Relaxed surfaces of FeCrAlO4 (Imma)

Miller indices refer to the conventional cell with roughly a = 5.7 Å, b = 5.8 Å, c = 8.4 Å. A slab's termination, or an adsorbate's site, needn't be the most stable one. Unless it was free, the lattice is the bulk crystal's, which may come from another functional.

A (110) slab with OH added as an adsorbate (8 Al, 8 Cr, 8 Fe, 1 H and 33 O atoms, net moment 9 μB), relaxed in r2SCAN with the first 15 atoms held:
58
Lattice="0 8.1763 0 -8.2738 0 0 0 0 22.5493" pbc="T T F"
Fe -5.382 7.401 6.525
O -4.274 3.921 6.819
O -0.07 7.939 6.821
O -3.951 0.289 6.856
O -5.941 2.116 6.88
O -1.871 6.272 6.898
Cr -1.977 0.052 6.992
Cr -6.226 4.022 6.985
O -8.166 4.273 7.028
O -6.436 6.012 7.05
O -2.226 1.987 7.134
Al -4.071 2.154 7.118
Al -0.082 6.107 7.129
Fe -7.17 0.951 7.684
Fe -3.113 5.11 7.702
O -2.192 0.122 8.913
O -6.317 4.212 8.908
O -4.008 1.953 8.959
Al -2.051 2.055 8.967
Cr -0.041 4.052 8.964
O -8.131 6.046 8.966
Cr -4.169 8.147 9.018
O -0.145 2.061 9.1
O -2.025 3.957 9.078
Al -6.235 6.096 9.076
O -4.329 6.164 9.128
O -6.164 8.009 9.087
Fe -5.21 3.063 10.024
Fe -1.074 7.165 10.031
O -1.978 2.081 10.92
Al -0.065 2.045 10.999
O -0.126 3.943 10.967
Cr -2.108 4.066 11.02
O -6.139 6.149 10.969
O -4.272 8.033 10.959
O -8.246 0.145 11.131
O -6.429 1.957 11.066
O -4.089 4.203 11.121
O -2.284 6.044 11.05
Al -4.226 6.12 11.079
Cr -6.264 8.149 11.088
Fe -3.19 1.002 12.234
Fe -7.347 5.075 12.354
O -8.189 2.012 12.939
Al -6.219 2.043 12.9
O -4.002 6.02 12.924
Al -2.175 6.217 12.891
O -6.435 0.225 13.025
Cr -4.235 4.084 13.038
O -2.211 4.278 13.044
Cr -0.101 8.172 13.049
O -4.404 2.142 13.095
O -0.334 6.248 13.135
O -2.04 8.012 13.149
O -6.158 3.858 13.194
Fe -0.664 3.512 13.889
O -0.29 3.801 15.633
H -7.813 4.337 15.901

A (110) slab with OH added as an adsorbate (8 Al, 8 Cr, 8 Fe, 1 H and 33 O atoms, net moment 9 μB), relaxed in r2SCAN with the first 15 atoms held:
58
Lattice="0 8.1763 0 -8.2738 0 0 0 0 22.5493" pbc="T T F"
Fe -5.382 7.401 6.525
O -4.274 3.921 6.819
O -0.07 7.939 6.821
O -3.951 0.289 6.856
O -5.941 2.116 6.88
O -1.871 6.272 6.898
Cr -1.977 0.052 6.992
Cr -6.226 4.022 6.985
O -8.166 4.273 7.028
O -6.436 6.012 7.05
O -2.226 1.987 7.134
Al -4.071 2.154 7.118
Al -0.082 6.107 7.129
Fe -7.17 0.951 7.684
Fe -3.113 5.11 7.702
O -2.192 0.123 8.913
O -6.317 4.211 8.908
O -4.007 1.953 8.959
Al -2.052 2.056 8.967
Cr -0.041 4.05 8.963
O -8.134 6.043 8.966
Cr -4.168 8.146 9.016
O -0.145 2.06 9.102
O -2.024 3.957 9.078
Al -6.236 6.095 9.077
O -4.33 6.164 9.126
O -6.164 8.009 9.087
Fe -5.21 3.063 10.027
Fe -1.073 7.172 10.027
O -1.978 2.08 10.921
Al -0.063 2.046 11
O -0.124 3.943 10.967
Cr -2.106 4.064 11.02
O -2.276 6.04 11.049
O -6.135 6.15 10.968
O -4.269 8.032 10.957
O -8.245 0.146 11.131
O -6.429 1.957 11.067
O -4.085 4.203 11.12
Al -4.222 6.12 11.076
Cr -6.264 8.148 11.088
Fe -3.187 0.998 12.232
Fe -7.34 5.076 12.355
O -8.188 2.013 12.941
Al -6.218 2.044 12.903
O -3.997 6.019 12.921
Al -2.168 6.211 12.891
O -6.435 0.226 13.025
Cr -4.233 4.083 13.035
O -2.208 4.275 13.044
Cr -0.101 8.175 13.048
O -4.402 2.141 13.089
O -0.328 6.25 13.137
O -2.039 8.009 13.148
O -6.153 3.859 13.192
Fe -0.664 3.511 13.893
O -0.264 3.81 15.629
H -7.825 4.41 15.861

A (110) slab with O added as an adsorbate (8 Al, 8 Cr, 8 Fe and 33 O atoms, net moment 8 μB), relaxed in r2SCAN with the first 15 atoms held:
57
Lattice="0 8.1763 0 -8.2738 0 0 0 0 22.5493" pbc="T T F"
Fe -5.382 7.401 6.525
O -4.274 3.921 6.819
O -0.07 7.939 6.821
O -3.951 0.289 6.856
O -5.941 2.116 6.88
O -1.871 6.272 6.898
Cr -1.977 0.052 6.992
Cr -6.226 4.022 6.985
O -8.166 4.273 7.028
O -6.436 6.012 7.05
O -2.226 1.987 7.134
Al -4.071 2.154 7.118
Al -0.082 6.107 7.129
Fe -7.17 0.951 7.684
Fe -3.113 5.11 7.702
O -2.188 0.12 8.915
O -6.316 4.212 8.911
O -4.009 1.955 8.958
Al -2.055 2.055 8.965
Cr -0.041 4.056 8.961
O -8.132 6.049 8.966
Cr -4.164 8.15 9.023
O -0.144 2.061 9.091
O -2.026 3.957 9.077
Al -6.234 6.099 9.073
O -4.326 6.166 9.127
O -6.161 8.013 9.09
Fe -5.216 3.057 10.038
Fe -1.079 7.167 10.048
O -1.981 2.074 10.911
Al -0.067 2.045 10.977
O -0.126 3.942 10.962
Cr -2.103 4.054 11.018
O -2.273 6.026 11.048
O -6.129 6.156 10.967
O -4.264 8.034 10.964
O -8.241 0.144 11.132
O -6.438 1.958 11.072
O -4.082 4.201 11.117
Al -4.211 6.122 11.078
Cr -6.259 8.157 11.095
Fe -3.184 1.002 12.267
Fe -7.31 5.097 12.299
O -8.219 2.011 12.895
Al -6.233 2.061 12.921
O -3.981 6.008 12.919
Al -2.147 6.185 12.896
O -6.447 0.243 13.028
Cr -4.247 4.082 13.029
O -4.414 2.143 13.097
O -6.158 3.872 13.146
O -2.202 4.247 13.057
O -0.312 6.241 13.107
O -2.036 7.985 13.142
Cr -0.105 8.16 13.055
Fe -0.983 3.083 13.962
O -0.484 2.631 15.418

A (110) slab with O added as an adsorbate (8 Al, 8 Cr, 8 Fe and 33 O atoms, net moment 10 μB), relaxed in r2SCAN with the first 15 atoms held:
57
Lattice="0 8.1763 0 -8.2738 0 0 0 0 22.5493" pbc="T T F"
Fe -5.382 7.401 6.525
O -4.274 3.921 6.819
O -0.07 7.939 6.821
O -3.951 0.289 6.856
O -5.941 2.116 6.88
O -1.871 6.272 6.898
Cr -1.977 0.052 6.992
Cr -6.226 4.022 6.985
O -8.166 4.273 7.028
O -6.436 6.012 7.05
O -2.226 1.987 7.134
Al -4.071 2.154 7.118
Al -0.082 6.107 7.129
Fe -7.17 0.951 7.684
Fe -3.113 5.11 7.702
O -2.176 0.104 8.916
Al -2.047 2.049 8.95
O -6.319 4.224 8.909
O -4.004 1.947 8.957
Cr -0.049 4.074 8.955
O -8.143 6.065 8.966
Cr -4.163 8.141 9.036
O -0.14 2.08 9.066
O -2.03 3.953 9.074
Al -6.241 6.112 9.088
O -4.326 6.16 9.144
O -6.151 8.009 9.095
Fe -5.195 3.082 10.006
Fe -1.082 7.177 10.117
Al -0.023 2.031 10.935
O -1.975 2.06 10.886
O -0.116 3.969 10.935
O -6.384 1.951 11.021
Cr -2.092 4.029 11.023
O -2.248 5.97 11.049
O -6.13 6.147 10.996
O -4.26 8.03 10.976
O -8.22 0.147 11.094
O -4.072 4.187 11.123
Al -4.198 6.124 11.1
Cr -6.28 8.154 11.132
Fe -3.122 1.09 12.247
Fe -7.356 5.129 12.287
O -8.17 2.124 12.762
Al -6.259 2.089 12.88
O -3.947 5.971 12.935
Al -2.109 6.122 12.906
O -2.089 7.926 12.914
Cr -4.237 4.071 13.032
O -6.487 0.293 13.055
O -4.421 2.131 13.097
O -6.159 3.905 13.121
O -2.191 4.142 13.102
Cr -0.193 0.146 13.228
O -0.307 6.255 13.172
Fe -1.38 2.526 13.944
O -0.815 1.06 14.775

A (110) slab with O2H added as an adsorbate (8 Al, 8 Cr, 8 Fe, 1 H and 34 O atoms, net moment 9 μB), relaxed in r2SCAN with the first 15 atoms held:
59
Lattice="0 8.1763 0 -8.2738 0 0 0 0 22.5493" pbc="T T F"
Fe -5.382 7.401 6.525
O -4.274 3.921 6.819
O -0.07 7.939 6.821
O -3.951 0.289 6.856
O -5.941 2.116 6.88
O -1.871 6.272 6.898
Cr -1.977 0.052 6.992
Cr -6.226 4.022 6.985
O -8.166 4.273 7.028
O -6.436 6.012 7.05
O -2.226 1.987 7.134
Al -4.071 2.154 7.118
Al -0.082 6.107 7.129
Fe -7.17 0.951 7.684
Fe -3.113 5.11 7.702
O -2.198 0.125 8.908
O -6.308 4.204 8.916
O -4.018 1.963 8.959
Al -2.062 2.059 8.967
Cr -0.035 4.046 8.958
O -8.13 6.038 8.965
Cr -4.173 8.156 9.02
O -0.144 2.055 9.095
O -2.02 3.96 9.079
Al -6.23 6.095 9.072
O -4.322 6.169 9.125
O -6.164 8.014 9.089
Fe -1.081 7.165 10.002
Fe -5.237 3.04 10.082
O -1.986 2.073 10.908
Al -0.059 2.03 10.985
O -0.124 3.937 10.953
Cr -2.094 4.053 11.018
O -6.127 6.155 10.958
O -4.263 8.032 10.963
O -8.245 0.119 11.109
O -6.434 1.941 11.116
O -4.063 4.197 11.107
O -2.263 6.029 11.054
Al -4.212 6.119 11.068
Cr -6.261 8.156 11.104
Fe -3.205 1.008 12.247
Fe -7.34 5.113 12.276
O -8.262 1.982 12.875
O -3.993 6.001 12.912
Al -2.171 6.197 12.892
O -6.467 0.203 13.036
Al -6.27 2.046 13.047
O -6.142 3.905 13.04
Cr -4.247 4.069 13.01
Cr -0.129 8.157 13.023
O -4.421 2.135 13.13
O -2.191 4.26 13.098
O -0.337 6.226 13.151
O -2.061 7.994 13.155
Fe -0.69 3.419 13.899
O -6.675 2.299 15.034
O -7.843 3.116 15.396
H -6.778 1.545 15.628

A (110) slab with O2H added as an adsorbate (8 Al, 8 Cr, 8 Fe, 1 H and 34 O atoms, net moment 9 μB), relaxed in r2SCAN with the first 15 atoms held:
59
Lattice="0 8.1763 0 -8.2738 0 0 0 0 22.5493" pbc="T T F"
Fe -5.382 7.401 6.525
O -4.274 3.921 6.819
O -0.07 7.939 6.821
O -3.951 0.289 6.856
O -5.941 2.116 6.88
O -1.871 6.272 6.898
Cr -1.977 0.052 6.992
Cr -6.226 4.022 6.985
O -8.166 4.273 7.028
O -6.436 6.012 7.05
O -2.226 1.987 7.134
Al -4.071 2.154 7.118
Al -0.082 6.107 7.129
Fe -7.17 0.951 7.684
Fe -3.113 5.11 7.702
O -2.196 0.124 8.908
O -6.309 4.205 8.914
O -4.017 1.962 8.958
Al -2.061 2.058 8.969
Cr -0.035 4.046 8.959
O -8.131 6.039 8.965
Cr -4.171 8.156 9.019
O -0.143 2.055 9.097
O -2.02 3.959 9.078
Al -6.231 6.096 9.07
O -4.322 6.169 9.123
O -6.163 8.015 9.083
Fe -1.082 7.166 10.009
Fe -5.237 3.04 10.074
O -1.988 2.075 10.91
Al -0.061 2.031 10.989
O -0.124 3.937 10.956
Cr -2.095 4.052 11.016
O -2.266 6.028 11.05
O -6.127 6.155 10.957
O -4.263 8.035 10.962
O -8.246 0.122 11.115
O -6.432 1.947 11.119
O -4.065 4.194 11.104
Al -4.213 6.122 11.066
Cr -6.261 8.159 11.099
Fe -3.216 1.011 12.264
Fe -7.335 5.112 12.278
O -8.26 1.982 12.88
O -3.992 6.003 12.908
Al -2.168 6.202 12.887
O -6.462 0.198 13.019
Cr -4.245 4.071 13.006
Cr -0.119 8.156 13.03
Al -6.277 2.042 13.05
O -6.137 3.906 13.056
O -2.192 4.264 13.094
O -0.335 6.227 13.144
O -4.428 2.136 13.175
O -2.056 7.996 13.152
Fe -0.703 3.418 13.896
O -6.82 2.148 15.038
O -7.828 3.173 15.373
H -6.121 2.386 15.659

A (110) slab with OH added as an adsorbate (8 Al, 8 Cr, 8 Fe, 1 H and 33 O atoms, net moment 9 μB), relaxed in r2SCAN with the first 15 atoms held:
58
Lattice="0 8.1763 0 -8.2738 0 0 0 0 22.5493" pbc="T T F"
Fe -5.382 7.401 6.525
O -4.274 3.921 6.819
O -0.07 7.939 6.821
O -3.951 0.289 6.856
O -5.941 2.116 6.88
O -1.871 6.272 6.898
Cr -1.977 0.052 6.992
Cr -6.226 4.022 6.985
O -8.166 4.273 7.028
O -6.436 6.012 7.05
O -2.226 1.987 7.134
Al -4.071 2.154 7.118
Al -0.082 6.107 7.129
Fe -7.17 0.951 7.684
Fe -3.113 5.11 7.702
O -2.192 0.13 8.91
O -6.305 4.197 8.915
O -4.016 1.965 8.959
Al -2.062 2.065 8.964
Cr -0.029 4.051 8.963
O -8.127 6.041 8.964
Cr -4.17 8.154 9.007
O -0.15 2.058 9.093
O -2.019 3.963 9.073
Al -6.226 6.089 9.08
O -4.322 6.177 9.106
O -6.163 8.012 9.074
Fe -1.066 7.165 10.012
Fe -5.196 3.098 10.105
O -1.972 2.083 10.929
O -4.264 8.039 10.943
Al -0.051 2.023 10.974
O -0.126 3.923 10.975
Cr -2.14 4.092 11.016
O -2.267 6.065 11.048
O -6.139 6.158 10.952
O -8.238 0.138 11.129
O -6.431 1.951 11.055
O -4.079 4.233 11.12
Al -4.241 6.102 11.091
Cr -6.252 8.135 11.077
Fe -3.182 0.998 12.186
Fe -7.445 4.961 12.436
Al -6.165 2.038 12.893
O -4.008 6.089 12.91
Al -2.194 6.255 12.905
O -6.392 0.211 13.008
O -8.125 1.959 12.987
O -4.364 2.155 13.005
O -2.227 4.364 13.024
Cr -0.057 8.143 13.046
O -2.008 8.055 13.129
O -6.179 3.839 13.218
O -0.334 6.247 13.166
Cr -4.223 4.15 13.258
Fe -0.87 3.332 13.654
O -3.89 4.178 15.081
H -4.641 4.434 15.622

A (110) slab with OH added as an adsorbate (8 Al, 8 Cr, 8 Fe, 1 H and 33 O atoms, net moment 9 μB), relaxed in r2SCAN with the first 15 atoms held:
58
Lattice="0 8.1763 0 -8.2738 0 0 0 0 22.5493" pbc="T T F"
Fe -5.382 7.401 6.525
O -4.274 3.921 6.819
O -0.07 7.939 6.821
O -3.951 0.289 6.856
O -5.941 2.116 6.88
O -1.871 6.272 6.898
Cr -1.977 0.052 6.992
Cr -6.226 4.022 6.985
O -8.166 4.273 7.028
O -6.436 6.012 7.05
O -2.226 1.987 7.134
Al -4.071 2.154 7.118
Al -0.082 6.107 7.129
Fe -7.17 0.951 7.684
Fe -3.113 5.11 7.702
O -2.193 0.13 8.911
O -6.304 4.196 8.913
O -4.016 1.964 8.959
Al -2.062 2.066 8.964
Cr -0.03 4.049 8.962
O -8.127 6.04 8.964
Cr -4.17 8.154 9.007
O -0.151 2.055 9.094
O -2.018 3.96 9.075
Al -6.225 6.087 9.075
O -4.32 6.175 9.107
O -6.162 8.009 9.073
Fe -1.065 7.166 10.01
Fe -5.198 3.099 10.106
O -1.97 2.083 10.935
O -4.263 8.037 10.945
Al -0.049 2.026 10.976
O -0.121 3.924 10.966
Cr -2.133 4.09 11.019
O -2.266 6.063 11.048
O -6.139 6.151 10.951
O -8.238 0.138 11.128
O -6.426 1.943 11.051
O -4.072 4.23 11.115
Al -4.239 6.101 11.09
Cr -6.253 8.132 11.075
Fe -3.181 0.999 12.186
Fe -7.433 4.983 12.423
Al -6.164 2.034 12.891
O -4.009 6.085 12.914
Al -2.193 6.254 12.9
O -6.393 0.206 13.006
O -8.12 1.964 12.978
O -4.363 2.147 13.013
O -2.22 4.36 13.032
Cr -0.06 8.15 13.047
O -2.01 8.053 13.127
O -6.176 3.839 13.182
O -0.335 6.252 13.171
Cr -4.226 4.143 13.252
Fe -0.793 3.4 13.646
O -4.018 4.171 15.09
H -4.552 4.853 15.508

A (110) slab with OH added as an adsorbate (8 Al, 8 Cr, 8 Fe, 1 H and 33 O atoms, net moment 9 μB), relaxed in r2SCAN with the first 15 atoms held:
58
Lattice="0 8.1763 0 -8.2738 0 0 0 0 22.5493" pbc="T T F"
Fe -5.382 7.401 6.525
O -4.274 3.921 6.819
O -0.07 7.939 6.821
O -3.951 0.289 6.856
O -5.941 2.116 6.88
O -1.871 6.272 6.898
Cr -1.977 0.052 6.992
Cr -6.226 4.022 6.985
O -8.166 4.273 7.028
O -6.436 6.012 7.05
O -2.226 1.987 7.134
Al -4.071 2.154 7.118
Al -0.082 6.107 7.129
Fe -7.17 0.951 7.684
Fe -3.113 5.11 7.702
O -2.194 0.13 8.912
O -6.3 4.197 8.912
O -4.017 1.963 8.96
Al -2.061 2.067 8.967
Cr -0.031 4.047 8.966
O -8.124 6.043 8.964
Cr -4.169 8.156 9.009
O -0.153 2.053 9.1
O -2.021 3.96 9.08
Al -6.221 6.089 9.058
O -4.317 6.176 9.105
O -6.161 8.01 9.075
Fe -1.066 7.165 10.008
Fe -5.197 3.095 10.105
O -1.976 2.08 10.94
O -6.134 6.15 10.937
O -4.266 8.033 10.947
Al -0.06 2.033 10.99
O -0.115 3.937 10.956
Cr -2.129 4.082 11.031
O -8.242 0.132 11.135
O -6.432 1.945 11.055
O -4.076 4.225 11.12
Al -4.219 6.097 11.084
O -2.263 6.057 11.056
Cr -6.257 8.142 11.076
Fe -3.192 0.994 12.198
Fe -7.317 5.107 12.343
Al -6.19 2.037 12.898
O -4.015 6.069 12.912
Al -2.195 6.229 12.912
O -6.406 0.207 13.01
O -8.145 1.971 12.973
O -4.389 2.15 13.006
O -2.209 4.333 13.047
O -2.02 8.031 13.126
Cr -0.074 8.153 13.057
O -6.224 3.845 13.218
O -0.325 6.225 13.189
Cr -4.231 4.134 13.266
Fe -0.592 3.586 13.598
O -4.048 4.178 15.099
H -4.678 4.77 15.524

A (110) slab with OH added as an adsorbate (8 Al, 8 Cr, 8 Fe, 1 H and 33 O atoms, net moment 9 μB), relaxed in r2SCAN with the first 15 atoms held:
58
Lattice="0 8.1763 0 -8.2738 0 0 0 0 22.5493" pbc="T T F"
Fe -5.382 7.401 6.525
O -4.274 3.921 6.819
O -0.07 7.939 6.821
O -3.951 0.289 6.856
O -5.941 2.116 6.88
O -1.871 6.272 6.898
Cr -1.977 0.052 6.992
Cr -6.226 4.022 6.985
O -8.166 4.273 7.028
O -6.436 6.012 7.05
O -2.226 1.987 7.134
Al -4.071 2.154 7.118
Al -0.082 6.107 7.129
Fe -7.17 0.951 7.684
Fe -3.113 5.11 7.702
O -2.195 0.13 8.912
O -6.301 4.197 8.912
O -4.017 1.964 8.959
Al -2.061 2.067 8.968
Cr -0.031 4.046 8.966
O -8.125 6.043 8.965
Cr -4.17 8.157 9.01
O -0.152 2.052 9.101
O -2.02 3.96 9.076
Al -6.222 6.09 9.059
O -4.317 6.177 9.105
O -6.162 8.012 9.075
Fe -1.067 7.167 10.006
Fe -5.199 3.092 10.104
O -1.977 2.08 10.939
O -6.133 6.153 10.936
O -4.266 8.035 10.948
Al -0.061 2.034 10.994
O -0.116 3.936 10.956
Cr -2.131 4.082 11.028
O -8.241 0.13 11.135
O -6.433 1.947 11.059
O -4.079 4.226 11.116
Al -4.219 6.098 11.081
O -2.263 6.057 11.054
Cr -6.257 8.143 11.078
Fe -3.191 0.998 12.205
Fe -7.315 5.105 12.331
Al -6.191 2.036 12.903
O -4.015 6.069 12.91
Al -2.196 6.226 12.909
O -6.408 0.206 13.011
O -8.154 1.968 12.973
O -4.389 2.151 13.017
O -2.213 4.325 13.038
O -2.02 8.027 13.126
Cr -0.076 8.15 13.057
O -6.23 3.845 13.22
O -0.328 6.215 13.191
Cr -4.232 4.135 13.264
Fe -0.589 3.593 13.593
O -4.047 4.196 15.096
H -4.623 4.845 15.51

A (110) slab with O added as an adsorbate (8 Al, 8 Cr, 8 Fe and 33 O atoms, net moment 10 μB), relaxed in r2SCAN with the first 15 atoms held:
57
Lattice="0 8.1763 0 -8.2738 0 0 0 0 22.5493" pbc="T T F"
Fe -5.382 7.401 6.525
O -4.274 3.921 6.819
O -0.07 7.939 6.821
O -3.951 0.289 6.856
O -5.941 2.116 6.88
O -1.871 6.272 6.898
Cr -1.977 0.052 6.992
Cr -6.226 4.022 6.985
O -8.166 4.273 7.028
O -6.436 6.012 7.05
O -2.226 1.987 7.134
Al -4.071 2.154 7.118
Al -0.082 6.107 7.129
Fe -7.17 0.951 7.684
Fe -3.113 5.11 7.702
O -2.192 0.129 8.91
O -6.302 4.2 8.91
O -4.016 1.962 8.958
Al -2.057 2.066 8.97
Cr -0.032 4.049 8.967
O -8.126 6.046 8.965
Cr -4.168 8.156 9.02
O -0.144 2.054 9.096
O -2.015 3.963 9.075
Al -6.224 6.095 9.054
O -4.32 6.18 9.093
O -6.162 8.014 9.078
Fe -1.069 7.165 10.011
Fe -5.194 3.09 10.085
O -1.968 2.082 10.923
O -6.133 6.15 10.932
Al -0.063 2.035 10.989
O -0.114 3.94 10.957
Cr -2.139 4.073 11.028
O -4.266 8.019 10.959
O -8.241 0.13 11.142
O -6.429 1.954 11.054
O -4.068 4.22 11.056
Al -4.223 6.073 11.061
O -2.272 6.056 11.063
Cr -6.251 8.144 11.081
Fe -3.179 1.012 12.234
Fe -7.314 5.114 12.322
Al -6.197 2.058 12.889
O -4.038 5.986 12.907
Al -2.194 6.213 12.903
O -6.398 0.228 13.015
O -8.154 1.98 12.968
O -4.39 2.24 13.009
O -2.224 4.317 13.066
O -2.031 8.004 13.148
Cr -0.076 8.152 13.066
O -6.222 3.867 13.236
O -0.328 6.208 13.186
Cr -4.244 4.133 13.422
Fe -0.57 3.614 13.6
O -4.11 4.188 15.005

A (110) slab with O2H added as an adsorbate (8 Al, 8 Cr, 8 Fe, 1 H and 34 O atoms, net moment 9 μB), relaxed in r2SCAN with the first 15 atoms held:
59
Lattice="0 8.1763 0 -8.2738 0 0 0 0 22.5493" pbc="T T F"
Fe -5.382 7.401 6.525
O -4.274 3.921 6.819
O -0.07 7.939 6.821
O -3.951 0.289 6.856
O -5.941 2.116 6.88
O -1.871 6.272 6.898
Cr -1.977 0.052 6.992
Cr -6.226 4.022 6.985
O -8.166 4.273 7.028
O -6.436 6.012 7.05
O -2.226 1.987 7.134
Al -4.071 2.154 7.118
Al -0.082 6.107 7.129
Fe -7.17 0.951 7.684
Fe -3.113 5.11 7.702
O -2.195 0.127 8.909
O -6.305 4.202 8.917
O -4.02 1.963 8.959
Al -2.061 2.064 8.96
Cr -0.031 4.046 8.96
O -8.125 6.04 8.969
Cr -4.171 8.153 9.019
O -0.145 2.055 9.092
O -2.016 3.964 9.056
Al -6.222 6.091 9.072
O -4.322 6.169 9.117
O -6.166 8.009 9.092
Fe -1.061 7.181 10.005
Fe -5.213 3.083 10.092
O -1.976 2.082 10.903
Al -0.073 2.046 10.986
O -0.12 3.932 10.968
Cr -2.112 4.076 10.998
O -2.257 6.055 11.045
O -6.122 6.157 10.97
O -4.266 8.024 10.957
O -8.247 0.15 11.134
O -6.452 1.958 11.083
O -4.078 4.213 11.121
Al -4.203 6.101 11.094
Cr -6.257 8.152 11.094
Fe -3.168 0.977 12.215
Fe -7.285 5.088 12.289
Al -6.226 2.069 12.916
O -3.954 6.02 12.936
Al -2.134 6.196 12.894
O -6.434 0.243 13.033
O -8.234 1.996 13.002
O -2.154 4.269 12.973
Cr -0.081 8.138 13.049
O -4.41 2.095 13.092
O -0.295 6.228 13.108
O -6.158 3.862 13.174
Cr -4.183 4.081 13.183
O -2.02 8.005 13.187
Fe -1.388 2.828 13.892
H -3.533 2.03 14.82
O -3.779 3.905 15.065
O -2.923 2.699 15.201

A (110) slab (8 Al, 8 Cr, 8 Fe and 32 O atoms, net moment 8 μB), relaxed in r2SCAN with the first 15 atoms held:
56
Lattice="0 8.1763 0 -8.2738 0 0 0 0 22.5493" pbc="T T F"
Fe -5.382 7.401 6.525
O -4.274 3.921 6.819
O -0.07 7.939 6.821
O -3.951 0.289 6.856
O -5.941 2.116 6.88
O -1.871 6.272 6.898
Cr -1.977 0.052 6.992
Cr -6.226 4.022 6.985
O -8.166 4.273 7.028
O -6.436 6.012 7.05
O -2.226 1.987 7.134
Al -4.071 2.154 7.118
Al -0.082 6.107 7.129
Fe -7.17 0.951 7.684
Fe -3.113 5.11 7.702
O -2.192 0.123 8.909
O -6.319 4.208 8.909
O -4.006 1.956 8.96
Al -2.057 2.051 8.975
Cr -0.04 4.049 8.964
O -8.132 6.041 8.965
Cr -4.168 8.149 9.021
O -0.142 2.054 9.095
O -2.03 3.961 9.1
Al -6.232 6.094 9.071
O -4.325 6.164 9.134
O -6.165 8.009 9.083
Fe -5.208 3.063 10.03
Fe -1.082 7.148 10.02
O -1.965 2.079 10.922
Al -0.06 2.009 10.978
O -0.125 3.925 10.964
Cr -2.122 4.062 11.031
O -6.151 6.142 10.954
O -4.268 8.045 10.951
O -8.247 0.122 11.142
O -6.433 1.953 11.082
O -4.099 4.21 11.144
O -2.285 6.044 11.091
Al -4.234 6.136 11.077
Cr -6.255 8.139 11.084
Fe -3.192 1.007 12.333
Fe -7.38 5.053 12.356
Al -6.209 2.02 12.919
O -4.062 6.073 12.919
Al -2.218 6.241 12.932
O -6.4 0.186 13.019
O -8.128 1.931 13.004
O -4.421 2.18 13.149
Cr -4.307 4.135 13.061
Cr -0.068 8.116 13.065
O -6.22 3.853 13.227
O -2.33 4.373 13.193
O -0.347 6.203 13.172
O -2.017 8.009 13.223
Fe -0.85 3.37 13.526
